Relaxed structures: R-3m Pt3Te4(0001) on P-62m SrAs(10-10)

11 cells of Pt3Te4(0001) on 3 of SrAs(10-10), with [4-510] along [1-213]; the film is strained by +3.9% and −2.1% in the plane and −0.7% along its normal. The learned potential PET-MAD placed the film on the substrate, for up to three pairs of terminations. DFT then relaxed up to 6 Å on each side of the interface, with the rest of the substrate held and the rest of the film rigid, and the same atoms of each slab alone.

The interface (72 As, 33 Pt, 72 Sr and 44 Te atoms), relaxed in r2SCAN+rVV10:
221
Lattice="6.2422 8.2628 0 -12.4844 8.2628 0 0 0 51.84" pbc="T T F"
Sr -3.121 2.33 6.801
Sr -9.363 10.593 6.801
Sr -3.121 10.593 6.801
As -11.238 8.291 6.894
As -7.496 8.29 6.889
As -4.996 8.291 6.894
As -1.254 8.29 6.889
As 1.247 8.291 6.894
As 4.988 8.29 6.889
Sr -6.241 5.605 7.03
Sr 0.001 5.605 7.03
Sr -6.241 13.867 7.03
As -4.375 4.143 9.088
As -1.864 4.144 9.085
As 1.867 4.143 9.088
As -8.106 12.407 9.085
As -4.375 12.405 9.088
As -1.864 12.407 9.085
Sr -0.003 1.588 9.242
Sr -9.364 7.087 9.181
Sr -3.121 7.087 9.181
Sr 3.121 7.087 9.181
Sr -6.246 9.851 9.242
Sr -0.003 9.851 9.242
Sr -6.242 5.413 11.394
Sr 0 5.413 11.394
Sr -6.242 13.676 11.394
As -11.208 8.263 11.559
As -7.519 8.263 11.559
As -4.966 8.263 11.559
As -1.277 8.263 11.559
As 1.277 8.263 11.559
As 4.966 8.263 11.559
Sr -3.121 2.665 11.714
Sr -9.363 10.927 11.714
Sr -3.121 10.927 11.714
Sr -9.363 6.796 13.789
Sr -3.121 6.796 13.789
Sr 3.121 6.796 13.789
As -4.966 4.131 13.944
As -1.277 4.131 13.944
As 1.277 4.131 13.944
As -7.519 12.394 13.944
As -4.966 12.394 13.944
As -1.277 12.394 13.944
Sr 0 1.282 14.109
Sr -6.242 9.545 14.109
Sr 0 9.545 14.109
Sr -3.121 2.934 16.33
Sr -6.242 5.699 16.33
Sr 0 5.699 16.33
As -10.609 8.263 16.33
As -8.118 8.263 16.33
As -4.367 8.263 16.33
As -1.875 8.263 16.33
As 1.875 8.263 16.33
As 4.367 8.263 16.33
Sr -9.363 11.196 16.33
Sr -3.121 11.196 16.33
Sr -6.242 13.962 16.33
Sr 0 1.282 18.55
Sr -6.242 9.545 18.55
Sr 0 9.545 18.55
As -4.966 4.131 18.715
As -1.277 4.131 18.715
As 1.277 4.131 18.715
As -7.519 12.394 18.715
As -4.966 12.394 18.715
As -1.277 12.394 18.715
Sr -9.363 6.796 18.87
Sr -3.121 6.796 18.87
Sr 3.121 6.796 18.87
Sr -3.121 2.665 20.945
Sr -9.363 10.927 20.945
Sr -3.121 10.927 20.945
As -11.208 8.263 21.1
As -7.519 8.263 21.1
As -4.966 8.263 21.1
As -1.277 8.263 21.1
As 1.277 8.263 21.1
As 4.966 8.263 21.1
Sr -6.242 5.413 21.265
Sr 0 5.413 21.265
Sr -6.242 13.676 21.265
Sr 0 1.568 23.485
As -4.367 4.131 23.485
As -1.875 4.131 23.485
As 1.875 4.131 23.485
Sr -9.363 7.065 23.485
Sr -3.121 7.065 23.485
Sr 3.121 7.065 23.485
Sr -6.242 9.83 23.485
Sr 0 9.83 23.485
As -8.118 12.394 23.485
As -4.367 12.394 23.485
As -1.875 12.394 23.485
Sr -6.242 5.413 25.706
Sr 0 5.413 25.706
Sr -6.242 13.676 25.706
As -11.208 8.263 25.871
As -7.519 8.263 25.871
As -4.966 8.263 25.871
As -1.277 8.263 25.871
As 1.277 8.263 25.871
As 4.966 8.263 25.871
Sr -3.121 2.665 26.026
Sr -9.363 10.927 26.026
Sr -3.121 10.927 26.026
Sr -9.363 6.796 28.101
Sr -3.121 6.796 28.101
Sr 3.121 6.796 28.101
As -4.966 4.131 28.256
As -1.277 4.131 28.256
As 1.277 4.131 28.256
As -7.519 12.394 28.256
As -4.966 12.394 28.256
As -1.277 12.394 28.256
Sr 0 1.282 28.421
Sr -6.242 9.545 28.421
Sr 0 9.545 28.421
Sr -0.019 5.734 30.547
Sr -6.173 5.813 30.525
Sr -6.304 14.044 30.536
Sr -9.39 11.078 30.552
Sr -3.118 2.855 30.658
As -10.608 8.185 30.684
As -8.11 8.219 30.658
As 1.817 8.245 30.725
As 4.316 8.229 30.704
As -4.316 8.317 30.657
As -1.826 8.326 30.662
Sr -3.098 11.225 30.678
As 1.153 3.823 32.654
As -7.557 12.306 32.688
As -4.963 4.143 32.808
Sr -6.211 9.627 32.777
As -1.224 4.017 32.907
As -1.106 12.478 32.921
Sr -0.045 9.613 33.05
As -5.154 12.475 32.997
Sr -0.074 1.068 33.082
Sr 2.874 6.39 33.092
Sr -9.284 6.62 33.127
Sr -2.969 6.691 33.082
Te -2.51 9.209 35.523
Te 0.35 6.37 35.646
Te -10.527 7.949 35.729
Te -6.564 8.456 35.715
Te -9.359 11.658 35.694
Te -0.822 2.691 35.843
Te 4.381 7.155 35.786
Te 1.59 9.996 35.78
Te -5.325 12.324 35.766
Te -1.387 12.977 35.75
Te -3.673 5.445 35.874
Pt -4.702 10.014 36.786
Pt -0.707 10.729 36.829
Pt -3.587 13.901 36.83
Pt -5.883 6.257 36.929
Pt -1.875 7.038 36.9
Pt -8.704 9.405 36.893
Pt -7.539 13.11 36.888
Pt -0.174 0.412 37.017
Pt 0.979 4.158 36.965
Pt 2.131 7.782 37
Pt -3.011 3.277 37.063
Pt -2.97 11.581 38.247
Pt -8.095 7.117 38.342
Pt -4.11 7.801 38.317
Pt -6.892 10.836 38.298
Pt -5.28 4.021 38.403
Pt -1.283 4.854 38.439
Pt 2.781 5.552 38.416
Pt -0.111 8.559 38.352
Pt -10.892 10.172 38.398
Pt -5.765 14.607 38.379
Pt 3.867 9.318 38.477
Te -6.292 8.607 39.549
Te -2.352 9.35 39.467
Te -5.139 12.346 39.507
Te -1.26 13.116 39.501
Te -0.621 2.606 39.643
Te -3.523 5.578 39.598
Te 0.544 6.328 39.572
Te 4.528 7.063 39.648
Te -10.271 7.9 39.58
Te 1.617 10.061 39.621
Te -9.049 11.575 39.583
Te 0.002 0.339 42.228
Te -2.835 3.343 42.228
Te 1.137 4.095 42.228
Te -5.673 6.348 42.228
Te -1.7 7.099 42.228
Te 2.272 7.85 42.228
Te -8.51 9.353 42.228
Te -4.538 10.104 42.228
Te -0.565 10.855 42.228
Te -7.375 13.108 42.228
Te -3.403 13.86 42.228
Pt -5.063 4.1 43.597
Pt -1.091 4.851 43.597
Pt 2.882 5.602 43.597
Pt -7.9 7.105 43.597
Pt -3.928 7.856 43.597
Pt 0.044 8.607 43.597
Pt 4.017 9.358 43.597
Pt -10.738 10.109 43.597
Pt -6.765 10.861 43.597
Pt -2.793 11.612 43.597
Pt -5.631 14.616 43.597
Te -0.477 2.605 44.984
Te -7.287 4.859 44.984
Te -3.315 5.61 44.984
Te 0.658 6.361 44.984
Te 4.63 7.112 44.984
Te -10.124 7.863 44.984
Te -6.152 8.614 44.984
Te -2.18 9.366 44.984
Te 1.792 10.117 44.984
Te -8.99 11.619 44.984
Te -5.017 12.37 44.984

The strained slab of R-3m Pt3Te4(0001) alone (33 Pt and 44 Te atoms), relaxed in r2SCAN+rVV10:
77
Lattice="6.2422 8.2628 0 -12.4844 8.2628 0 0 0 22.4" pbc="T T F"
Te -0.81 2.536 6.585
Te -3.648 5.541 6.584
Te 0.325 6.292 6.584
Te 4.297 7.043 6.585
Te -10.457 7.794 6.585
Te -6.485 8.546 6.585
Te -2.513 9.297 6.585
Te 1.46 10.048 6.585
Te -9.322 11.55 6.585
Te -5.35 12.301 6.585
Te -1.378 13.053 6.585
Pt -0.168 0.299 7.774
Pt -3.005 3.304 7.774
Pt 0.967 4.055 7.774
Pt -5.842 6.309 7.774
Pt -1.87 7.06 7.774
Pt 2.102 7.811 7.774
Pt -8.68 9.314 7.774
Pt -4.707 10.065 7.774
Pt -0.735 10.816 7.774
Pt -7.545 13.069 7.774
Pt -3.572 13.82 7.774
Pt -5.223 4.061 9.215
Pt -1.251 4.812 9.216
Pt 2.721 5.563 9.216
Pt -8.06 7.066 9.215
Pt -4.088 7.817 9.216
Pt -0.116 8.568 9.216
Pt 3.856 9.319 9.216
Pt -10.898 10.07 9.215
Pt -6.926 10.822 9.215
Pt -2.953 11.573 9.216
Pt -5.791 14.577 9.215
Te -0.611 2.57 10.421
Te -3.449 5.574 10.421
Te 0.524 6.325 10.421
Te 4.496 7.077 10.421
Te -10.258 7.828 10.421
Te -6.286 8.579 10.421
Te -2.314 9.33 10.421
Te 1.659 10.081 10.421
Te -9.123 11.584 10.421
Te -5.151 12.335 10.421
Te -1.179 13.086 10.421
Te 0.003 0.325 13.09
Te -2.834 3.33 13.09
Te 1.138 4.081 13.09
Te -5.672 6.335 13.09
Te -1.699 7.086 13.09
Te 2.273 7.837 13.09
Te -8.509 9.339 13.09
Te -4.537 10.09 13.09
Te -0.565 10.842 13.09
Te -7.374 13.095 13.09
Te -3.402 13.846 13.09
Pt -5.062 4.087 14.459
Pt -1.09 4.838 14.459
Pt 2.882 5.589 14.459
Pt -7.9 7.091 14.459
Pt -3.927 7.843 14.459
Pt 0.045 8.594 14.459
Pt 4.017 9.345 14.459
Pt -10.737 10.096 14.459
Pt -6.765 10.847 14.459
Pt -2.792 11.598 14.459
Pt -5.63 14.603 14.459
Te -0.477 2.592 15.846
Te -7.286 4.845 15.846
Te -3.314 5.596 15.846
Te 0.658 6.348 15.846
Te 4.631 7.099 15.846
Te -10.124 7.85 15.846
Te -6.151 8.601 15.846
Te -2.179 9.352 15.846
Te 1.793 10.103 15.846
Te -8.989 11.606 15.846
Te -5.016 12.357 15.846

The interface (72 As, 33 Pt, 72 Sr and 44 Te atoms), relaxed in r2SCAN+rVV10:
221
Lattice="6.2422 8.2628 0 -12.4844 8.2628 0 0 0 51.2" pbc="T T F"
Sr -3.121 2.33 6.508
Sr -9.363 10.593 6.508
Sr -3.121 10.593 6.508
As -11.238 8.291 6.6
As -7.496 8.29 6.595
As -4.996 8.291 6.6
As -1.254 8.29 6.595
As 1.247 8.291 6.6
As 4.988 8.29 6.595
Sr -6.241 5.605 6.736
Sr 0.001 5.605 6.736
Sr -6.241 13.867 6.736
As -4.375 4.143 8.794
As -1.864 4.144 8.791
As 1.867 4.143 8.794
As -8.106 12.407 8.791
As -4.375 12.405 8.794
As -1.864 12.407 8.791
Sr -0.003 1.588 8.948
Sr -9.364 7.087 8.888
Sr -3.121 7.087 8.888
Sr 3.121 7.087 8.888
Sr -6.246 9.851 8.948
Sr -0.003 9.851 8.948
Sr -6.242 5.413 11.1
Sr 0 5.413 11.1
Sr -6.242 13.676 11.1
As -11.208 8.263 11.265
As -7.519 8.263 11.265
As -4.966 8.263 11.265
As -1.277 8.263 11.265
As 1.277 8.263 11.265
As 4.966 8.263 11.265
Sr -3.121 2.665 11.421
Sr -9.363 10.927 11.421
Sr -3.121 10.927 11.421
Sr -9.363 6.796 13.495
Sr -3.121 6.796 13.495
Sr 3.121 6.796 13.495
As -4.966 4.131 13.651
As -1.277 4.131 13.651
As 1.277 4.131 13.651
As -7.519 12.394 13.651
As -4.966 12.394 13.651
As -1.277 12.394 13.651
Sr 0 1.282 13.815
Sr -6.242 9.545 13.815
Sr 0 9.545 13.815
Sr -3.121 2.934 16.036
Sr -6.242 5.699 16.036
Sr 0 5.699 16.036
As -10.609 8.263 16.036
As -8.118 8.263 16.036
As -4.367 8.263 16.036
As -1.875 8.263 16.036
As 1.875 8.263 16.036
As 4.367 8.263 16.036
Sr -9.363 11.196 16.036
Sr -3.121 11.196 16.036
Sr -6.242 13.962 16.036
Sr 0 1.282 18.256
Sr -6.242 9.545 18.256
Sr 0 9.545 18.256
As -4.966 4.131 18.421
As -1.277 4.131 18.421
As 1.277 4.131 18.421
As -7.519 12.394 18.421
As -4.966 12.394 18.421
As -1.277 12.394 18.421
Sr -9.363 6.796 18.576
Sr -3.121 6.796 18.576
Sr 3.121 6.796 18.576
Sr -3.121 2.665 20.651
Sr -9.363 10.927 20.651
Sr -3.121 10.927 20.651
As -11.208 8.263 20.806
As -7.519 8.263 20.806
As -4.966 8.263 20.806
As -1.277 8.263 20.806
As 1.277 8.263 20.806
As 4.966 8.263 20.806
Sr -6.242 5.413 20.971
Sr 0 5.413 20.971
Sr -6.242 13.676 20.971
Sr 0 1.568 23.192
As -4.367 4.131 23.192
As -1.875 4.131 23.192
As 1.875 4.131 23.192
Sr -9.363 7.065 23.192
Sr -3.121 7.065 23.192
Sr 3.121 7.065 23.192
Sr -6.242 9.83 23.192
Sr 0 9.83 23.192
As -8.118 12.394 23.192
As -4.367 12.394 23.192
As -1.875 12.394 23.192
Sr -6.242 5.413 25.412
Sr 0 5.413 25.412
Sr -6.242 13.676 25.412
As -11.208 8.263 25.577
As -7.519 8.263 25.577
As -4.966 8.263 25.577
As -1.277 8.263 25.577
As 1.277 8.263 25.577
As 4.966 8.263 25.577
Sr -3.121 2.665 25.732
Sr -9.363 10.927 25.732
Sr -3.121 10.927 25.732
Sr -9.363 6.796 27.807
Sr -3.121 6.796 27.807
Sr 3.121 6.796 27.807
As -4.966 4.131 27.962
As -1.277 4.131 27.962
As 1.277 4.131 27.962
As -7.519 12.394 27.962
As -4.966 12.394 27.962
As -1.277 12.394 27.962
Sr 0 1.282 28.127
Sr -6.242 9.545 28.127
Sr 0 9.545 28.127
Sr -0.025 5.733 30.246
Sr -6.208 5.803 30.242
Sr -3.112 2.879 30.329
Sr -9.353 11.138 30.341
Sr -3.112 11.212 30.338
Sr -6.229 14.013 30.261
As -10.594 8.246 30.406
As 1.849 8.247 30.379
As 4.354 8.242 30.392
As -8.088 8.265 30.402
As -4.343 8.291 30.389
As -1.859 8.283 30.355
As 1.149 3.986 32.532
As -4.995 4.082 32.473
As -7.445 12.346 32.503
As -1.264 4.079 32.589
Sr 3.017 6.412 32.647
Sr -0.065 9.581 32.594
Sr -6.102 9.668 32.622
As -1.144 12.415 32.577
As -4.939 12.475 32.617
Sr -0.045 1.205 32.708
Sr -3.009 6.609 32.811
Sr -9.278 6.683 32.872
Te -2.943 9.118 35.294
Te -0.095 6.227 35.421
Te -10.998 7.729 35.53
Te -7.033 8.335 35.461
Te -9.803 11.487 35.477
Te -5.854 12.231 35.467
Te -1.87 12.914 35.45
Te -1.297 2.43 35.555
Te -4.125 5.393 35.551
Te 1.072 9.889 35.583
Te 3.854 6.985 35.67
Pt -5.216 9.919 36.742
Pt -2.352 6.944 36.832
Pt -1.225 10.66 36.796
Pt -3.501 3.186 36.928
Pt 0.466 3.953 36.864
Pt -6.358 6.14 36.861
Pt -9.203 9.21 36.871
Pt -4.115 13.681 36.874
Pt 1.592 7.7 36.968
Pt 5.566 8.494 37.004
Pt -8.076 12.957 36.95
Te -3.506 11.412 38.137
Te -1.758 4.742 38.248
Te -4.602 7.692 38.2
Te -7.432 10.701 38.175
Te 1.099 1.744 38.271
Te -5.78 3.92 38.264
Te 2.131 5.448 38.319
Te -8.597 6.905 38.266
Te -0.653 8.455 38.25
Te -6.336 14.432 38.349
Te 3.349 9.23 38.365
Te -1.127 2.446 40.859
Te -3.964 5.451 40.859
Te 0.008 6.202 40.859
Te 3.98 6.953 40.859
Te -10.774 7.705 40.859
Te -6.802 8.456 40.859
Te -2.829 9.207 40.859
Te 1.143 9.958 40.859
Te -9.639 11.46 40.859
Te -5.667 12.211 40.859
Te -1.695 12.963 40.859
Pt -3.336 3.207 42.066
Pt 0.637 3.958 42.066
Pt -6.173 6.212 42.066
Pt -2.201 6.963 42.066
Pt 1.772 7.714 42.066
Pt 5.744 8.465 42.066
Pt -9.01 9.216 42.066
Pt -5.038 9.967 42.066
Pt -1.066 10.719 42.066
Pt -7.876 12.972 42.066
Pt -3.903 13.723 42.066
Pt 1.253 1.711 43.523
Pt -5.556 3.965 43.523
Pt -1.584 4.716 43.523
Pt 2.388 5.467 43.523
Pt -8.394 6.97 43.523
Pt -4.421 7.721 43.523
Pt -0.449 8.472 43.523
Pt 3.523 9.223 43.523
Pt -7.259 10.725 43.523
Pt -3.286 11.476 43.523
Pt -6.124 14.481 43.523
Te -0.95 2.474 44.699
Te -3.787 5.478 44.699
Te 0.185 6.23 44.699
Te 4.158 6.981 44.699
Te -10.597 7.732 44.699
Te -6.624 8.483 44.699
Te -2.652 9.234 44.699
Te 1.32 9.985 44.699
Te -9.462 11.488 44.699
Te -5.489 12.239 44.699
Te -1.517 12.99 44.699

The strained slab of R-3m Pt3Te4(0001) alone (33 Pt and 44 Te atoms), relaxed in r2SCAN+rVV10:
77
Lattice="6.2422 8.2628 0 -12.4844 8.2628 0 0 0 22.4" pbc="T T F"
Te -1.252 2.418 6.604
Te -4.089 5.423 6.604
Te -0.117 6.174 6.604
Te 3.856 6.925 6.604
Te -10.899 7.676 6.604
Te -6.926 8.428 6.604
Te -2.954 9.179 6.604
Te 1.018 9.93 6.604
Te -9.764 11.432 6.604
Te -5.791 12.184 6.604
Te -1.819 12.935 6.604
Pt -3.478 3.177 7.981
Pt 0.494 3.929 7.981
Pt -6.315 6.182 7.981
Pt -2.343 6.933 7.981
Pt 1.629 7.684 7.981
Pt 5.601 8.435 7.981
Pt -9.153 9.187 7.981
Pt -5.181 9.938 7.981
Pt -1.208 10.689 7.981
Pt -8.018 12.943 7.981
Pt -4.046 13.694 7.981
Te 1.098 1.681 9.342
Te -5.712 3.935 9.342
Te -1.739 4.686 9.342
Te 2.233 5.438 9.342
Te -8.549 6.94 9.342
Te -4.576 7.691 9.342
Te -0.604 8.442 9.342
Te 3.368 9.193 9.342
Te -7.414 10.696 9.342
Te -3.442 11.447 9.342
Te -6.279 14.451 9.343
Te -1.105 2.446 12.003
Te -3.942 5.451 12.003
Te 0.03 6.202 12.003
Te 4.003 6.953 12.003
Te -10.752 7.705 12.003
Te -6.779 8.456 12.003
Te -2.807 9.207 12.003
Te 1.165 9.958 12.003
Te -9.617 11.46 12.003
Te -5.644 12.211 12.003
Te -1.672 12.963 12.003
Pt -3.313 3.207 13.21
Pt 0.659 3.958 13.21
Pt -6.151 6.212 13.21
Pt -2.178 6.963 13.21
Pt 1.794 7.714 13.21
Pt 5.766 8.465 13.21
Pt -8.988 9.216 13.21
Pt -5.016 9.968 13.21
Pt -1.043 10.719 13.21
Pt -7.853 12.972 13.21
Pt -3.881 13.723 13.21
Pt 1.276 1.711 14.667
Pt -5.534 3.965 14.667
Pt -1.562 4.716 14.667
Pt 2.411 5.467 14.667
Pt -8.371 6.97 14.667
Pt -4.399 7.721 14.667
Pt -0.427 8.472 14.667
Pt 3.546 9.223 14.667
Pt -7.236 10.725 14.667
Pt -3.264 11.476 14.667
Pt -6.101 14.481 14.667
Te -0.927 2.474 15.843
Te -3.764 5.478 15.843
Te 0.208 6.23 15.843
Te 4.18 6.981 15.843
Te -10.574 7.732 15.843
Te -6.602 8.483 15.843
Te -2.629 9.234 15.843
Te 1.343 9.985 15.843
Te -9.439 11.488 15.843
Te -5.467 12.239 15.843
Te -1.495 12.99 15.843
